Relaxed structures from a DFT study of the reaction O-SiMe3* + HfCl4 → O-HfCl3* + SiMe3Cl (inhibitor's displacement; following O-H* + SiMe3(NMe2) → O-SiMe3* + HNMe2; the grafted Si is bonded to one O of the surface) on α-cristobalite SiO2(101) with 4.9 single silanols per nm²

They can include metastable forms and reference structures, such as a clean host or a free molecule. Learned potentials proposed many of the starting structures, and made any amorphous part.

A slab (Cl3H15HfO64Si32), relaxed in r2SCAN+rVV10 with the first 40 atoms held:
115
Lattice="12.8567 0 0 -2.0524 12.6918 0 0 0 25" pbc="T T F"
H 7.08 2.814 6
H 3.353 5.987 6
H -0.375 9.16 6
H 8.755 12.333 6
H 1.73 0.184 6.474
H 10.859 3.357 6.474
H 7.132 6.53 6.474
H 3.405 9.703 6.474
O 5.86 1.102 7.332
O 2.133 4.275 7.332
O 11.262 7.448 7.332
O 7.535 10.621 7.332
Si 6.589 2.542 7.355
Si 2.862 5.715 7.355
Si -0.866 8.888 7.355
Si 8.264 12.061 7.355
Si 2.254 0.294 7.843
O 9.266 0.518 7.774
Si 11.383 3.467 7.843
O 5.539 3.691 7.774
Si 7.656 6.64 7.843
O 1.812 6.864 7.774
Si 3.929 9.813 7.843
O 10.942 10.037 7.774
O 0 2.816 7.898
O 9.129 5.989 7.898
O 5.402 9.162 7.898
O 1.675 12.335 7.898
Si 5.232 0.017 8.345
O 2.383 1.84 8.29
Si 1.505 3.19 8.345
O 11.512 5.013 8.29
Si 10.634 6.363 8.345
O 7.785 8.186 8.29
Si 6.907 9.536 8.345
O 4.058 11.358 8.29
O 7.806 2.577 8.414
O 4.078 5.75 8.414
O 0.351 8.923 8.414
O 9.48 12.096 8.414
Si 9.1 1.718 8.852
O 10.407 2.668 8.865
Si 5.379 4.892 8.857
O 6.68 5.849 8.863
Si 1.652 8.069 8.856
O 2.954 9.022 8.863
Si 10.782 11.237 8.853
O -0.776 12.196 8.863
O 5.281 0.652 9.816
O 1.512 3.806 9.84
O 10.641 7.001 9.827
O 6.931 10.185 9.818
O 8.853 1.144 10.34
O 10.62 10.647 10.349
O 5.194 4.334 10.362
O 1.463 7.551 10.378
Si 4.558 0.484 11.235
O 5.439 8.545 11.228
Si 6.229 9.96 11.246
O -0.059 2.285 11.311
Si 0.838 3.632 11.295
O 9.187 5.36 11.27
Si 9.965 6.781 11.273
O 1.663 11.786 11.26
O 3.581 1.741 11.452
O 5.209 11.178 11.541
O -0.094 4.914 11.601
O 8.953 8.001 11.593
Si 9.325 1.344 11.875
Si 5.641 4.559 11.906
Si 1.915 7.793 11.917
Si 11.027 10.925 11.894
O 10.787 0.696 12.069
O 9.467 2.908 12.25
O 7.113 3.963 12.175
O 3.377 7.182 12.19
O -0.355 10.355 12.241
O -1.724 12.51 12.176
O 5.736 6.129 12.269
O 2.03 9.371 12.288
O 5.699 0.47 12.378
Si 12.305 1.159 12.362
O 1.988 3.576 12.434
Si 8.67 4.306 12.4
O 11.122 6.821 12.403
Si 4.938 7.523 12.391
O 7.373 9.979 12.388
Si 1.19 10.737 12.396
Si 3.345 2.737 12.714
Si 8.705 9.127 12.736
Si 4.954 12.27 12.712
O 8.28 0.566 12.839
O 4.579 3.777 12.843
Si -0.387 6.002 12.764
O 9.958 10.146 12.819
O 0.848 7.043 12.869
O 12.511 1.816 13.834
O 5.196 8.227 13.838
O 8.925 4.96 13.868
O 1.522 11.461 13.869
O 3.186 1.801 14.016
H 2.468 11.386 14.118
O 4.544 11.491 14.083
H 9.831 4.914 14.202
O -0.732 5.272 14.175
H 6.099 8.17 14.181
O 8.356 8.416 14.157
H 4.939 10.629 14.264
H 8.808 7.598 14.385
H -0.193 4.529 14.462
H 12.454 1.227 14.596
Cl -1.216 11.795 15.303
Hf 2.751 0.5 15.369
Cl 2.549 12.5 16.598
Cl 1.825 2.017 16.883

A slab (Cl3H15HfO64Si32), relaxed in r2SCAN+rVV10 with the first 40 atoms held:
115
Lattice="12.8567 0 0 -2.0524 12.6918 0 0 0 25" pbc="T T F"
H 7.08 2.814 6
H 3.353 5.987 6
H -0.375 9.16 6
H 8.755 12.333 6
H 1.73 0.184 6.474
H 10.859 3.357 6.474
H 7.132 6.53 6.474
H 3.405 9.703 6.474
O 5.86 1.102 7.332
O 2.133 4.275 7.332
O 11.262 7.448 7.332
O 7.535 10.621 7.332
Si 6.589 2.542 7.355
Si 2.862 5.715 7.355
Si -0.866 8.888 7.355
Si 8.264 12.061 7.355
Si 2.254 0.294 7.843
O 9.266 0.518 7.774
Si 11.383 3.467 7.843
O 5.539 3.691 7.774
Si 7.656 6.64 7.843
O 1.812 6.864 7.774
Si 3.929 9.813 7.843
O 10.942 10.037 7.774
O 0 2.816 7.898
O 9.129 5.989 7.898
O 5.402 9.162 7.898
O 1.675 12.335 7.898
Si 5.232 0.017 8.345
O 2.383 1.84 8.29
Si 1.505 3.19 8.345
O 11.512 5.013 8.29
Si 10.634 6.363 8.345
O 7.785 8.186 8.29
Si 6.907 9.536 8.345
O 4.058 11.358 8.29
O 7.806 2.577 8.414
O 4.078 5.75 8.414
O 0.351 8.923 8.414
O 9.48 12.096 8.414
Si 1.649 8.063 8.849
Si 9.105 1.718 8.856
O 10.407 2.672 8.865
Si 5.379 4.895 8.854
O 6.681 5.849 8.862
O 2.951 9.021 8.864
Si 10.781 11.237 8.855
O -0.776 12.196 8.863
O 5.221 0.666 9.826
O 1.513 3.826 9.825
O 10.649 7.002 9.825
O 6.949 10.195 9.814
O 1.453 7.464 10.334
O 8.905 1.144 10.358
O 5.199 4.345 10.363
O 10.61 10.657 10.354
O 5.473 8.514 11.174
Si 6.266 9.923 11.24
Si 4.545 0.45 11.273
O 0.043 2.182 11.261
Si 0.836 3.595 11.267
O 9.223 5.33 11.262
Si 9.988 6.759 11.273
O 1.684 11.739 11.26
O -0.174 4.814 11.59
O 8.961 7.961 11.605
O 5.228 11.119 11.571
O 3.576 1.679 11.652
Si 9.383 1.339 11.896
Si 5.675 4.572 11.897
Si 1.935 7.697 11.862
Si 11.068 10.87 11.897
O 10.854 0.732 12.134
O 3.414 7.099 12.101
O 7.136 3.947 12.151
O 2.056 9.272 12.187
O -0.321 10.26 12.18
O 9.483 2.898 12.29
O 5.804 6.138 12.277
Si 4.952 7.505 12.339
O -1.675 12.44 12.257
O 5.737 0.423 12.375
Si 12.399 1.121 12.389
O 1.994 3.628 12.39
Si 8.688 4.298 12.402
O 11.153 6.804 12.395
O 7.406 9.946 12.383
Si 1.233 10.646 12.376
Si -0.386 5.934 12.746
Si 8.733 9.089 12.75
Si 5 12.251 12.694
O 8.332 0.523 12.837
Si 3.337 2.822 12.787
O 4.607 3.82 12.846
O 0.894 6.922 12.826
O 9.999 10.09 12.828
O 5.155 8.277 13.765
O 1.616 11.258 13.821
O -0.246 1.787 13.858
O 8.92 4.978 13.861
H 4.907 10.503 14.146
O 4.612 11.431 14.097
O 3.01 2.179 14.235
H 9.818 4.923 14.215
O -0.736 5.223 14.165
H 6.01 8.157 14.201
O 8.375 8.388 14.171
H 0.607 1.643 14.285
H -0.275 4.41 14.396
H 8.795 7.548 14.385
H 3.744 2.02 14.847
Hf 2.642 11.7 15.389
Cl 5.681 1.17 15.621
Cl 3.524 9.811 16.436
Cl 0.847 12.129 16.813

A slab (Cl3H15HfO64Si32), relaxed in r2SCAN+rVV10 with the first 40 atoms held:
115
Lattice="12.8567 0 0 -2.0524 12.6918 0 0 0 25" pbc="T T F"
H 7.08 2.814 6
H 3.353 5.987 6
H -0.375 9.16 6
H 8.755 12.333 6
H 1.73 0.184 6.474
H 10.859 3.357 6.474
H 7.132 6.53 6.474
H 3.405 9.703 6.474
O 5.86 1.102 7.332
O 2.133 4.275 7.332
O 11.262 7.448 7.332
O 7.535 10.621 7.332
Si 6.589 2.542 7.355
Si 2.862 5.715 7.355
Si -0.866 8.888 7.355
Si 8.264 12.061 7.355
Si 2.254 0.294 7.843
O 9.266 0.518 7.774
Si 11.383 3.467 7.843
O 5.539 3.691 7.774
Si 7.656 6.64 7.843
O 1.812 6.864 7.774
Si 3.929 9.813 7.843
O 10.942 10.037 7.774
O 0 2.816 7.898
O 9.129 5.989 7.898
O 5.402 9.162 7.898
O 1.675 12.335 7.898
Si 5.232 0.017 8.345
O 2.383 1.84 8.29
Si 1.505 3.19 8.345
O 11.512 5.013 8.29
Si 10.634 6.363 8.345
O 7.785 8.186 8.29
Si 6.907 9.536 8.345
O 4.058 11.358 8.29
O 7.806 2.577 8.414
O 4.078 5.75 8.414
O 0.351 8.923 8.414
O 9.48 12.096 8.414
Si 9.104 1.718 8.849
Si 10.776 11.239 8.849
O 10.409 2.671 8.865
Si 5.376 4.891 8.857
O 6.681 5.843 8.866
Si 1.649 8.068 8.859
O 2.956 9.017 8.863
O -0.774 12.192 8.865
O 5.297 0.655 9.825
O 1.539 3.813 9.833
O 10.643 6.991 9.832
O 6.948 10.155 9.829
O 8.896 1.134 10.338
O 10.55 10.682 10.345
O 5.165 4.325 10.359
O 1.44 7.546 10.375
O 1.83 11.594 11.158
Si 4.651 0.322 11.257
O 0.078 2.15 11.255
Si 0.879 3.556 11.275
O 9.257 5.312 11.295
Si 10.014 6.744 11.299
O 5.539 8.453 11.267
Si 6.314 9.876 11.281
O 3.601 1.501 11.62
O -0.112 4.765 11.638
O 5.273 11.069 11.607
O 8.995 7.938 11.663
Si 9.4 1.322 11.864
Si 5.682 4.483 11.889
Si 1.943 7.708 11.911
Si 11.075 10.852 11.864
O 10.87 0.673 12.05
O -0.302 10.228 11.995
O 7.157 3.867 12.053
O 3.419 7.086 12.065
Si 12.397 1.085 12.348
O 9.538 2.878 12.259
O 5.749 6.026 12.346
Si 1.217 10.641 12.324
O -1.653 12.412 12.294
O 5.78 0.316 12.411
O 2.061 3.516 12.389
Si 8.69 4.251 12.388
O 11.205 6.766 12.391
Si 4.961 7.434 12.397
O 2.047 9.258 12.385
O 7.473 9.917 12.399
Si 3.389 2.663 12.707
O 8.365 0.537 12.824
O 4.664 3.625 12.832
Si -0.349 5.897 12.78
Si 8.796 9.076 12.811
O 10.072 10.069 12.846
Si 5.083 12.181 12.762
O 0.926 6.886 12.859
O 1.329 11.504 13.696
O -0.234 1.835 13.787
O 8.77 4.865 13.881
O 5.219 8.053 13.873
O 3.046 1.881 14.149
H 4.977 8.968 14.061
O 4.933 11.334 14.139
H 9.625 5.139 14.231
O -0.665 5.174 14.199
H -0.449 4.239 14.276
O 8.648 8.448 14.287
H 2.157 2.106 14.469
H 7.817 8.012 14.5
H 12.632 1.286 14.581
H 4.806 11.828 14.958
Hf 1.497 12.555 15.287
Cl 5.556 1.055 15.694
Cl 1.444 0.463 16.226
Cl 1.949 10.826 16.772
